Relaxed structures from a DFT study of these cases:
- an O vacancy with 2 N in place of 2 O beside it near the interface of amorphous HfO2 on amorphous InGaZn4O7
- an O vacancy near the interface of amorphous HfO2 on amorphous InGaZn4O7

They can include metastable forms and reference structures, such as a clean host or a free molecule. Learned potentials proposed many of the starting structures, and made any amorphous part.

A periodic cell (Ga11Hf40In11N2O154Zn44, charge +2), relaxed in r2SCAN:
262
Lattice="11 0 0 0 11 0 0 0 26.5684" pbc="T T T"
O 4.376 8.551 0.194
O 10.932 7.08 0.524
O 2.942 6.433 0.672
O 9.714 9.469 0.825
In 1.405 2.475 0.877
O 6.736 8.961 0.985
Zn 7.326 7.102 1.13
Zn 0.163 10.743 1.081
O 6.161 5.538 1.3
Zn 5.856 1.796 1.488
O 1.24 4.448 1.512
Zn 2.848 8.331 1.495
O 1.86 9.935 1.524
O 5.128 10.979 1.537
In 7.996 10.502 1.571
Zn 4.421 6.004 2.008
O 10.821 1.537 2.051
Zn 3.289 0.056 2.222
O 7.791 1.453 2.231
Zn 10.168 7.908 2.172
O 2.574 1.859 2.525
O 5.352 3.268 2.593
Zn 5.529 9.148 2.597
O 8.872 4.139 2.706
Zn 6.896 4.38 2.719
Ga 9.268 2.372 2.787
O 8.418 7.274 2.785
O 4.224 7.801 2.915
Zn 1.437 5.192 3.249
O 3.418 5.438 3.641
O 7.037 10.008 3.609
O 0.102 6.566 3.657
Zn 0.943 1.869 3.778
In 3.694 3.232 3.772
O 10.234 9.23 3.909
In 9.027 5.743 4.149
O 3.967 10.618 4.068
Zn 5.77 0.278 4.434
Zn 8.211 8.726 4.45
O 9.925 1.935 4.541
O 1.68 3.556 4.498
O 7.064 4.931 4.633
Ga 3.582 7.077 4.642
O 2.169 8.419 4.614
Zn 10.122 10.987 4.75
Ga 0.376 8.018 4.787
O 5.009 2.108 5.066
O 1.219 0.364 5.222
Ga 2.698 10.098 5.231
Zn 6.34 3.422 5.506
O 8.277 7.254 5.683
O 5.026 7.429 5.743
O 10.043 5.04 5.906
Zn 1.036 4.742 5.968
Zn 9.546 3.145 6.143
Zn 6.523 6.2 6.107
O 8.926 10.474 6.173
O 2.365 6.168 6.269
O 6 10.916 6.428
O 0.088 8.029 6.606
Zn 5.35 9.05 6.736
Ga 1.116 1.449 6.77
Zn 4.653 1.382 6.815
O 7.754 2.494 6.773
O 5.336 4.54 6.908
O 3.266 9.568 6.945
Ga 7.695 0.569 6.977
O 0.418 3.114 7.055
Zn 3.697 5.355 7.438
In 9.463 6.664 7.369
Zn 10.254 9.702 7.448
O 2.823 1.225 7.462
Zn 2.007 7.792 7.538
O 0.018 0.506 7.918
O 7.596 5.597 7.94
In 6.609 3.703 8.444
O 6.338 8.436 8.357
Ga 2.611 10.585 8.52
O 5.207 2.104 8.558
O 7.685 0.347 8.786
Zn 0.599 4.049 8.849
O 3.524 7.017 8.812
O 9.416 8.495 8.782
O 2.587 4.25 8.882
O 10.538 5.659 8.912
O 1.409 9.21 8.854
Zn 3.298 2.462 9.246
Zn 4.617 8.502 9.435
In 6.648 6.555 9.532
Zn 5.767 0.59 9.593
O 4.153 10.366 9.637
Ga 0.185 1.177 9.674
In 7.728 9.411 9.807
O 1.999 0.897 9.907
O 5.355 4.936 10.044
O 10.745 2.877 10.193
In 3.347 5.625 10.379
In 10.936 9.091 10.355
O 10.033 0.059 10.535
O 7.37 3.143 10.493
Zn 8.263 1.378 10.603
Ga 10.11 6.128 10.624
O 8.223 6.197 10.868
O 6.025 8.096 10.859
O 6.878 0.005 11.097
O 4.008 2.166 11.116
O 0.592 7.227 11.075
Zn 5.549 3.363 11.365
O 8.979 8.872 11.495
In 3.292 0.101 11.555
Zn 8.255 4.394 11.764
O 2.365 4.663 11.974
O 1.533 9.935 11.983
O 3.688 6.974 12.103
Zn 10.479 2.983 12.177
Zn 2.121 8.147 12.2
N 10.136 5.135 12.337
Zn 2.587 2.745 12.368
Zn 9.364 10.595 12.389
Ga 5.175 8.011 12.522
O 9.025 1.569 12.6
Zn 8.204 7.445 12.615
O 4.606 9.781 12.65
Zn 0.927 5.736 12.681
Zn 6.341 10.736 12.912
O 0.905 1.949 13.003
O 5.041 3.998 13.163
N 9.576 6.143 13.446
O 6.382 6.973 13.505
O 3.452 0.978 13.567
Zn 3.483 5.214 13.6
O 6.307 1.571 13.654
O 7.949 3.987 13.697
Zn 0.965 10.83 13.747
O 1.473 7.236 13.8
O 7.321 9.384 13.901
O 10.192 9.814 13.978
Ga 8.014 2.166 14.052
Zn 6.322 5.044 14.071
Zn 10.575 7.81 14.257
O 2.851 3.37 14.418
Hf 4.665 2.296 14.592
Zn 4.006 10.342 14.637
O 4.511 8.393 14.913
Hf 1.038 2.653 14.988
O 10.537 3.86 14.977
O 2.126 9.827 15.065
Hf 9.092 5.217 15.337
Hf 8.627 9.993 15.362
O 3.197 5.85 15.455
Hf 2.564 7.799 15.518
Hf 6.399 7.793 15.545
O 0.589 0.854 15.611
O 8.452 1.083 15.553
O 7.051 5.787 15.744
O 8.748 7.798 15.658
O 4.869 0.737 15.978
O 5.07 3.741 16.042
O 0.593 7.923 16.144
O 8.126 3.637 16.31
O 6.815 9.604 16.493
O 1.819 3.226 16.831
O 9.949 9.828 16.814
Hf 1.079 10.3 16.908
Hf 3.347 4.523 16.99
O 5.324 7.012 17.132
O 9.762 5.8 17.215
Hf 8.822 2.068 17.427
O 2.743 8.724 17.361
Hf 6.603 4.607 17.486
Hf 10.12 7.779 17.474
Hf 5.874 0.057 17.566
O 2.068 0.617 17.984
O 10.415 0.865 18.166
O 10.226 3.357 18.264
O 2.844 6.046 18.254
O 7.757 0.427 18.375
Hf 0.991 2.192 18.514
O 7.303 2.921 18.48
O 4.828 4.256 18.476
Hf 4.084 7.711 18.481
O 8.614 8.501 18.712
O 0.24 9.271 18.686
O 4.885 9.767 18.699
O 7.618 5.765 18.821
O 5.182 1.436 19.135
O 2.311 3.681 19.286
Hf 9.518 5.046 19.271
O 0.262 6.749 19.302
Hf 9.445 10.41 19.36
O 5.602 7.382 19.879
Hf 4.182 3.179 20.091
Hf 1.805 5.521 20.112
Hf 7.65 7.623 20.255
Hf 7.211 1.973 20.392
O 2.856 7.486 20.415
Hf 1.083 8.666 20.376
O 2.432 10.194 20.414
Hf 4.366 10.869 20.368
O 0.718 1.893 20.51
O 8.617 3.643 20.544
O 9.024 1.071 20.569
O 10.969 4.573 20.741
O 8.995 6.361 20.961
O 8.56 9.368 21.032
O 10.949 10.293 21.002
O 3.402 1.519 21.121
O 5.875 3.365 21.13
O 6.226 0.326 21.224
O 3.583 4.935 21.173
Hf 10.089 2.627 21.511
Hf 4.737 7.352 21.711
Hf 1.625 0.561 21.815
O 4.61 9.434 21.833
O 10.978 7.939 22.047
O 6.709 8.074 22.169
O 1.416 5.928 22.273
Hf 10.202 5.817 22.514
O 7.757 2.363 22.61
O 5.837 5.866 22.599
Hf 9.821 9.763 22.722
Hf 6.342 10.087 22.831
O 10.855 1.091 22.872
O 1.778 9.646 22.944
O 1.78 3.275 22.996
Hf 6.578 4.016 22.993
O 10.294 3.837 23.166
Hf 2.999 4.698 23.16
O 3.538 7.171 23.336
O 8.197 10.765 23.429
O 8.285 5.409 23.497
Hf 1.51 7.668 23.498
O 4.646 3.476 23.654
O 8.856 8.164 23.719
O 2.323 0.973 23.77
Hf 7.112 7.059 24.073
O 5.671 0.546 24.159
Hf 0.567 2.403 24.455
O 10.935 6.638 24.465
O 5.92 8.806 24.538
Hf 7.778 1.406 24.617
O 10.828 9.559 24.6
Hf 4.031 1.887 24.886
Zn 9.163 4.041 24.91
O 2.44 5.644 24.885
O 9.562 1.982 25.035
O 7.209 3.466 24.954
Hf 1.845 10.391 24.984
O 5.589 6.035 25.211
O 2.179 8.381 25.285
Hf 3.917 7.116 25.495
O 2.389 2.852 25.635
Hf 9.845 8.072 25.622
O 10.989 4.021 25.739
O 3.657 10.995 25.748
O 8.139 7.062 25.904
O 0.806 0.811 26.041
O 7.288 0.264 26.236
Hf 5.512 10.119 26.15
Zn 5.926 4.36 26.263
O 5.138 2.553 26.375
Hf 1.08 5.588 26.435

A periodic cell (Ga11Hf40In11N2O154Zn44, charge +3, net moment 1 μB), relaxed in r2SCAN:
262
Lattice="11 0 0 0 11 0 0 0 26.5684" pbc="T T T"
O 4.382 8.553 0.157
O 10.973 7.131 0.548
O 2.931 6.458 0.649
O 9.7 9.481 0.833
In 1.334 2.551 0.884
O 6.747 8.932 0.972
Zn 7.338 7.075 1.117
O 1.891 9.996 1.13
Zn 0.038 10.819 1.178
O 6.144 5.539 1.288
Zn 5.865 1.789 1.45
O 1.218 4.508 1.512
Zn 2.87 8.345 1.46
In 7.96 10.488 1.611
O 5.172 10.954 1.556
Zn 4.4 6.001 1.982
Zn 3.312 0.106 2.126
O 10.78 1.563 2.112
Zn 10.132 7.889 2.176
O 7.767 1.446 2.255
O 2.53 1.854 2.487
O 5.312 3.26 2.537
Zn 5.526 9.118 2.576
O 8.829 4.151 2.719
Zn 6.85 4.38 2.717
Ga 9.213 2.388 2.838
O 8.389 7.282 2.796
O 4.176 7.817 2.891
Zn 1.421 5.227 3.252
O 3.409 5.439 3.606
O 6.993 9.995 3.619
In 3.666 3.229 3.733
O 0.06 6.573 3.672
Zn 0.92 1.885 3.789
O 10.213 9.257 3.894
O 3.877 10.658 4.007
In 8.979 5.755 4.16
Zn 5.693 0.256 4.416
O 1.659 3.562 4.473
Zn 8.181 8.76 4.496
O 9.873 1.956 4.579
O 7.011 4.953 4.624
Ga 3.523 7.084 4.621
O 2.123 8.461 4.557
Zn 10.085 0.011 4.747
Ga 0.344 8.035 4.782
O 4.974 2.118 5.042
O 1.168 0.383 5.21
Ga 2.654 10.127 5.212
Zn 6.302 3.434 5.497
O 8.225 7.271 5.706
O 4.962 7.446 5.741
Zn 0.978 4.739 5.93
O 9.987 5.059 5.926
O 2.298 6.182 6.137
Zn 6.473 6.226 6.096
O 8.845 10.473 6.128
Zn 9.487 3.161 6.165
O 5.917 10.905 6.421
O 0.059 8.069 6.604
Zn 4.607 1.415 6.797
Ga 1.071 1.464 6.76
O 7.689 2.51 6.765
Zn 5.247 9.035 6.817
Ga 7.618 0.581 6.933
O 5.313 4.572 6.888
O 3.19 9.598 6.935
O 0.369 3.126 7.041
Zn 3.674 5.435 7.299
O 2.78 1.245 7.444
In 9.422 6.684 7.381
Zn 10.167 9.732 7.417
Zn 1.931 7.833 7.494
O 10.984 0.499 7.903
O 7.561 5.647 8.003
O 5.146 2.147 8.549
In 6.551 3.754 8.452
O 6.136 8.453 8.524
Ga 2.565 10.631 8.533
O 3.418 6.995 8.601
O 7.628 0.359 8.736
O 9.344 8.524 8.743
Zn 0.537 4.09 8.817
O 2.523 4.257 8.855
O 10.511 5.72 8.943
O 1.413 9.227 8.91
Zn 3.241 2.485 9.227
Zn 5.716 0.598 9.529
Zn 4.376 8.464 9.507
In 6.697 6.615 9.631
Ga 0.125 1.219 9.652
O 4.09 10.393 9.68
In 7.717 9.49 9.803
O 1.947 0.965 9.891
O 10.658 2.921 10.133
O 5.356 5.017 10.066
In 3.326 5.666 10.23
In 10.91 9.178 10.342
O 9.947 0.139 10.53
O 7.313 3.157 10.492
Zn 8.236 1.407 10.616
Ga 10.102 6.204 10.659
O 8.27 6.149 11.014
O 6.805 0.089 11.055
O 3.953 2.248 11.138
O 0.582 7.281 11.082
O 6.459 8.151 11.087
O 3.77 7.526 11.321
Zn 5.51 3.416 11.38
O 9.104 8.876 11.427
In 3.26 0.205 11.592
Zn 8.211 4.352 11.777
O 2.573 4.893 12.031
O 1.498 10.077 11.991
Zn 10.401 2.981 12.11
Zn 2.156 8.308 12.056
Zn 2.562 2.913 12.33
N 10.258 5.106 12.405
Ga 5.161 8.118 12.411
Zn 9.272 10.595 12.468
O 9.008 1.608 12.64
Zn 1.054 5.912 12.572
Zn 7.92 7.877 12.582
O 4.612 9.836 12.732
O 0.905 2.169 12.929
Zn 6.281 10.918 12.889
O 5.054 4.023 13.208
N 9.944 5.878 13.525
O 3.428 0.945 13.639
O 6.229 7.086 13.566
O 7.611 9.732 13.609
O 6.331 1.676 13.725
O 7.993 4.049 13.704
O 1.765 7.336 13.671
Zn 3.49 5.109 13.802
Zn 0.974 10.674 13.821
O 10.268 9.678 13.928
Zn 6.361 5.103 14.005
Ga 8.068 2.198 14.152
Zn 10.587 7.737 14.231
O 2.826 3.342 14.412
Hf 4.644 2.282 14.632
Zn 3.958 10.299 14.701
Hf 0.981 2.612 14.947
O 4.467 8.406 15.137
O 10.342 3.624 15.195
O 2.076 9.73 15.192
O 8.534 7.73 15.282
Hf 8.707 9.846 15.357
O 0.645 0.792 15.509
Hf 9.076 5.16 15.452
O 8.515 0.999 15.572
O 3.22 5.811 15.556
Hf 2.474 7.714 15.579
O 7.009 5.719 15.746
Hf 6.311 7.706 15.671
O 4.885 0.712 15.994
O 0.5 7.283 16.009
O 4.992 3.686 16.113
O 7.985 3.554 16.303
O 6.854 9.557 16.428
O 10.205 9.495 16.63
O 1.716 3.256 16.791
Hf 1.14 10.383 17.007
Hf 3.292 4.46 17.092
O 5.337 6.846 17.248
Hf 8.854 2.029 17.41
O 9.606 5.79 17.373
Hf 5.915 0.032 17.533
Hf 6.505 4.628 17.488
O 2.558 8.65 17.461
Hf 10.418 7.649 17.691
O 2.179 0.751 17.936
O 10.488 0.784 18.013
O 7.786 0.485 18.339
O 2.844 6.035 18.288
O 10.195 3.282 18.355
Hf 1.001 2.224 18.508
O 4.819 4.197 18.526
Hf 4.052 7.705 18.528
O 4.873 9.757 18.616
O 7.573 3.16 18.674
O 8.739 8.484 18.678
O 0.285 9.386 18.763
O 7.431 5.819 18.87
O 5.267 1.428 19.137
O 2.344 3.686 19.209
Hf 9.113 4.765 19.354
O 0.506 6.958 19.364
Hf 9.519 10.398 19.428
O 5.606 7.492 19.89
Hf 4.184 3.133 20.134
Hf 1.815 5.516 20.114
Hf 7.668 7.647 20.197
O 2.492 10.269 20.273
Hf 4.426 10.844 20.345
O 2.964 7.473 20.434
O 9.114 1.168 20.509
O 0.862 1.857 20.5
Hf 7.23 1.955 20.499
Hf 1.187 8.707 20.479
O 10.931 4.589 20.636
O 8.995 6.329 20.841
O 8.563 3.647 20.958
O 8.575 9.399 21.017
O 10.942 10.319 21.022
O 5.882 3.401 21.101
O 6.326 0.232 21.163
O 3.509 1.46 21.221
O 3.544 4.853 21.176
Hf 10.269 2.603 21.508
Hf 4.769 7.399 21.742
Hf 1.715 0.482 21.874
O 4.636 9.465 21.866
O 10.875 7.868 22.065
O 6.769 8.072 22.162
O 1.408 5.897 22.268
Hf 10.206 5.793 22.42
O 1.799 9.421 22.508
O 5.848 5.878 22.592
O 7.492 2.194 22.679
O 10.909 1.097 22.841
Hf 9.857 9.746 22.753
Hf 6.414 10.068 22.829
O 1.889 3.126 23.03
Hf 6.626 4.033 22.966
O 10.395 3.817 23.16
Hf 3.012 4.662 23.164
O 3.528 7.12 23.325
O 8.341 5.436 23.432
Hf 1.486 7.69 23.48
O 8.253 10.769 23.462
O 4.692 3.497 23.658
O 8.851 8.228 23.789
O 2.263 0.705 23.907
Hf 7.148 7.047 24.081
O 5.67 0.458 24.186
Hf 0.587 2.326 24.479
O 10.949 6.619 24.513
O 5.946 8.767 24.523
O 0.003 9.502 24.545
Hf 7.746 1.421 24.639
Hf 4.046 1.878 24.854
O 7.293 3.529 24.938
Zn 9.235 4.047 24.886
O 2.483 5.58 24.905
O 9.563 1.97 24.968
O 5.63 6.037 25.206
O 2.244 8.382 25.229
Hf 3.942 7.09 25.463
Hf 1.908 10.376 25.466
Hf 9.871 8.074 25.627
O 2.419 2.764 25.651
O 0.037 3.972 25.763
O 3.741 0.077 25.892
O 8.196 7.009 25.913
O 0.705 0.873 26.149
Hf 5.564 10.1 26.126
Zn 5.971 4.36 26.239
O 7.307 0.257 26.263
O 5.229 2.529 26.293
Hf 1.079 5.62 26.404

A periodic cell (Ga11Hf40In11N2O154Zn44, charge +3, net moment 1 μB), relaxed in r2SCAN:
262
Lattice="11 0 0 0 11 0 0 0 26.5684" pbc="T T T"
O 4.414 8.558 0.162
O 10.945 7.065 0.557
O 2.954 6.444 0.691
In 1.406 2.491 0.848
O 9.721 9.452 0.846
O 6.759 8.935 0.966
Zn 0.138 10.759 1.046
Zn 7.345 7.083 1.151
O 6.165 5.534 1.322
O 1.91 9.972 1.259
Zn 5.917 1.754 1.459
O 1.28 4.449 1.511
Zn 2.87 8.35 1.478
O 5.16 10.968 1.497
In 8.005 10.461 1.614
O 10.817 1.532 2.019
Zn 4.423 5.995 2.017
Zn 3.307 0.057 2.129
Zn 10.157 7.884 2.192
O 7.786 1.421 2.263
O 2.576 1.837 2.481
O 5.327 3.242 2.495
Zn 5.529 9.117 2.56
O 8.854 4.114 2.694
Zn 6.88 4.339 2.723
Ga 9.269 2.353 2.779
O 8.409 7.256 2.802
O 4.212 7.791 2.896
Zn 1.439 5.168 3.256
O 3.432 5.406 3.636
O 7.022 9.966 3.597
Zn 0.951 1.845 3.734
In 3.692 3.204 3.73
O 0.087 6.512 3.654
O 10.248 9.185 3.89
O 3.942 10.591 3.992
In 9.005 5.714 4.145
Zn 5.741 0.241 4.388
O 9.935 1.894 4.516
O 1.687 3.52 4.473
Zn 8.203 8.73 4.516
O 7.032 4.898 4.617
Ga 3.573 7.038 4.641
O 2.163 8.373 4.557
Zn 10.141 10.951 4.704
Ga 0.38 7.964 4.769
O 5.008 2.09 5.011
O 1.228 0.316 5.136
Ga 2.701 10.048 5.179
Zn 6.336 3.391 5.52
O 8.24 7.203 5.692
O 5.017 7.401 5.724
Zn 1.027 4.699 5.949
O 10.026 4.988 5.885
Zn 9.54 3.094 6.117
Zn 6.493 6.164 6.112
O 8.864 10.392 6.058
O 2.36 6.122 6.268
O 5.96 10.878 6.385
O 0.075 7.966 6.576
Ga 1.127 1.388 6.685
O 7.74 2.446 6.721
Zn 5.321 9.011 6.733
Zn 4.62 1.355 6.756
Ga 7.671 0.527 6.884
O 5.33 4.534 6.91
O 3.249 9.51 6.898
O 0.418 3.04 6.995
Zn 10.194 9.617 7.344
O 2.81 1.159 7.415
In 9.444 6.6 7.352
Zn 3.679 5.323 7.491
Zn 1.951 7.701 7.564
O 0.017 0.377 7.769
O 7.606 5.536 8.007
O 6.294 8.351 8.354
O 5.165 2.071 8.506
In 6.566 3.667 8.452
Ga 2.616 10.496 8.476
O 7.695 0.298 8.688
O 9.37 8.443 8.696
Zn 0.587 3.96 8.79
O 10.615 5.633 8.828
O 2.566 4.197 8.906
O 3.455 6.929 8.869
O 1.403 9.136 8.858
Zn 3.261 2.401 9.227
Zn 4.587 8.399 9.429
Zn 5.742 0.542 9.483
Ga 0.18 1.004 9.514
In 6.687 6.474 9.619
O 4.154 10.288 9.603
In 7.684 9.381 9.708
O 1.994 0.807 9.845
O 10.73 2.688 10.001
O 5.321 4.901 10.078
In 10.853 9.029 10.294
O 10.019 0.008 10.497
Zn 8.275 1.311 10.486
O 7.339 3.073 10.457
In 3.273 5.532 10.459
Ga 10.186 5.992 10.566
O 6.026 8.032 10.876
O 8.308 6.131 10.964
O 6.827 10.998 10.981
O 3.938 2.185 11.109
O 0.465 7.217 11.125
Zn 5.529 3.329 11.402
O 8.925 8.856 11.372
In 3.283 0.077 11.512
Zn 8.349 4.26 11.665
N 10.361 4.596 11.886
Zn 10.575 2.631 11.979
O 1.564 9.886 11.99
O 2.243 4.681 12.128
O 3.655 6.962 12.136
Zn 1.993 8.018 12.168
Zn 9.138 10.502 12.41
O 9.004 1.526 12.537
Zn 2.598 2.768 12.471
Ga 5.119 8.045 12.497
Zn 8.146 7.555 12.579
O 4.582 9.802 12.671
Zn 6.22 10.892 12.79
Zn 0.585 5.556 13.094
O 0.908 1.909 13.232
O 5.043 4.135 13.171
O 3.524 1.063 13.517
O 6.289 1.732 13.497
O 8.096 4.068 13.631
Zn 3.452 5.357 13.601
O 6.296 7.141 13.625
O 7.509 9.712 13.61
Zn 0.958 10.898 13.607
N 9.384 6.746 13.838
Ga 8.013 2.224 13.949
O 1.394 7.24 13.856
Zn 6.432 5.13 14.004
O 10.201 10.042 14.051
Zn 10.657 8.138 14.24
Hf 4.708 2.394 14.588
O 2.9 3.414 14.558
Zn 3.94 10.483 14.698
O 10.932 4.446 14.786
Hf 1.033 2.878 15.127
O 4.396 8.569 15.069
O 1.988 10.148 15.182
Hf 8.464 10.1 15.326
Hf 9.177 5.331 15.414
O 8.263 1.165 15.508
O 3.171 6.026 15.47
Hf 2.474 7.972 15.553
O 7.114 5.803 15.744
Hf 6.274 7.78 15.678
O 8.472 8.021 15.884
O 4.858 0.889 15.994
O 5.19 3.846 16.003
O 0.13 1.409 16.102
O 0.468 8.26 16.145
O 8.369 3.679 16.267
O 6.639 9.723 16.363
O 1.903 3.394 16.938
Hf 3.457 4.645 16.927
O 9.737 10.092 16.871
Hf 0.823 10.527 16.934
O 9.827 5.967 17.228
O 5.3 6.891 17.186
Hf 8.968 1.994 17.327
Hf 9.939 7.979 17.411
O 2.693 8.625 17.441
Hf 6.664 4.576 17.46
Hf 5.835 0.146 17.584
O 2.023 0.672 17.982
O 10.287 3.427 18.194
O 7.363 2.864 18.329
O 2.891 5.982 18.347
O 7.729 0.441 18.437
O 10.391 0.903 18.448
O 4.879 4.216 18.465
Hf 4.05 7.686 18.539
Hf 1 2.268 18.557
O 0.15 9.321 18.656
O 4.876 9.793 18.688
O 7.672 5.746 18.813
O 8.571 8.553 18.832
O 5.176 1.461 19.152
Hf 9.574 5.056 19.275
O 0.345 6.774 19.435
O 2.302 3.633 19.476
Hf 9.379 10.444 19.486
O 5.623 7.351 19.892
Hf 4.205 3.18 20.104
Hf 1.838 5.51 20.187
Hf 7.228 1.966 20.261
Hf 7.64 7.573 20.312
Hf 1.057 8.635 20.312
O 8.647 3.58 20.442
O 2.882 7.502 20.446
O 2.429 10.178 20.439
Hf 4.382 10.843 20.406
O 0.681 1.889 20.575
O 8.956 1.022 20.717
O 10.96 4.575 20.784
O 8.995 6.317 21.006
O 10.92 10.242 21.026
O 5.94 3.33 21.118
O 6.252 0.355 21.214
O 3.425 1.499 21.151
O 3.676 4.994 21.209
O 8.418 9.405 21.198
Hf 10.036 2.597 21.574
Hf 4.75 7.296 21.727
Hf 1.631 0.551 21.813
O 4.704 9.399 21.821
O 0.009 7.916 22.06
O 6.722 7.965 22.188
O 1.463 5.901 22.315
Hf 10.259 5.804 22.53
O 5.861 5.814 22.648
O 7.905 2.42 22.679
Hf 6.557 10.019 22.701
Hf 9.904 9.738 22.801
O 10.884 1.062 22.931
O 1.879 3.259 23.033
Hf 6.614 3.974 22.975
O 1.75 9.653 23.008
O 10.379 3.827 23.194
Hf 3.079 4.697 23.191
O 3.573 7.172 23.369
Hf 1.546 7.669 23.501
O 8.305 10.764 23.518
O 4.707 3.433 23.634
O 8.329 5.335 23.563
O 8.896 8.121 23.74
O 2.367 0.939 23.783
O 5.777 0.537 24.119
Hf 7.139 7.024 24.111
Hf 0.636 2.392 24.455
O 10.987 6.621 24.494
O 6.057 8.816 24.503
Hf 7.798 1.37 24.646
O 10.839 9.55 24.68
Hf 4.059 1.807 24.765
Zn 9.21 4.009 24.9
O 2.502 5.595 24.919
O 7.189 3.434 25.014
O 9.577 2.049 25.082
Hf 1.881 10.364 25.064
O 5.611 6.038 25.241
O 2.183 8.338 25.307
Hf 3.928 7.098 25.519
O 2.515 2.787 25.655
Hf 9.866 8.04 25.658
O 3.739 10.973 25.703
O 0.082 3.989 25.755
O 8.168 7.01 25.933
O 0.81 0.836 26.014
Hf 5.591 10.092 26.088
O 7.333 0.261 26.279
O 5.279 2.544 26.315
Zn 5.959 4.396 26.292
Hf 1.116 5.6 26.444
